Relaxed structures: GaSe on HfNI

In the stack, the two sheets are strained by up to about 3% to share a cell.

The stack (Ga14Hf14I14N14Se14), relaxed in r2SCAN+rVV10:
70
Lattice="9.8399 0 0 4.9199 8.5216 0 0 0 29.4242" pbc="T T F"
I 2.108 0.406 7.016
I 8.434 1.623 7.016
I 4.92 2.841 7.016
I 11.245 4.058 7.016
I 7.731 5.275 7.016
I 4.217 6.493 7.016
I 10.543 7.71 7.016
Hf 0 0 9.203
Hf 6.326 1.217 9.203
Hf 2.811 2.435 9.203
Hf 9.137 3.652 9.203
Hf 5.623 4.87 9.203
Hf 11.948 6.087 9.203
Hf 8.434 7.304 9.203
N 4.218 0.811 9.596
N 10.542 2.029 9.596
N 7.028 3.247 9.596
N 3.514 4.463 9.596
N 9.84 5.681 9.596
N 6.326 6.899 9.596
N 12.651 8.115 9.596
N 0 0 11.325
N 6.327 1.218 11.323
N 2.81 2.433 11.324
N 9.138 3.653 11.324
N 5.621 4.871 11.324
N 11.948 6.087 11.324
N 8.434 7.303 11.324
Hf 4.217 0.812 11.716
Hf 10.542 2.029 11.717
Hf 7.029 3.247 11.716
Hf 3.514 4.463 11.717
Hf 9.84 5.681 11.717
Hf 6.326 6.898 11.718
Hf 12.651 8.116 11.717
I 2.11 0.401 13.909
I 8.436 1.629 13.903
I 4.916 2.838 13.89
I 11.244 4.056 13.911
I 7.728 5.279 13.908
I 4.216 6.493 13.911
I 10.55 7.709 13.903
Se 1.716 1.799 17.648
Se 8.748 4.226 17.65
Se 12.258 5.446 17.645
Se 5.933 6.664 17.646
Se 8.039 0.57 17.654
Se 5.232 3.011 17.666
Se 9.444 7.879 17.653
Ga 0.314 0.174 18.828
Ga 3.823 1.381 18.831
Ga 7.343 2.605 18.832
Ga 10.856 3.824 18.83
Ga 4.523 5.043 18.831
Ga 8.034 6.257 18.829
Ga 11.557 7.471 18.831
Ga 0.313 0.174 21.258
Ga 3.825 1.381 21.258
Ga 7.341 2.605 21.257
Ga 10.855 3.824 21.257
Ga 4.523 5.04 21.257
Ga 8.035 6.258 21.258
Ga 11.557 7.472 21.257
Se 8.041 0.575 22.434
Se 1.717 1.795 22.435
Se 5.229 3.01 22.433
Se 8.745 4.229 22.434
Se 12.258 5.445 22.437
Se 5.931 6.663 22.435
Se 9.448 7.878 22.435
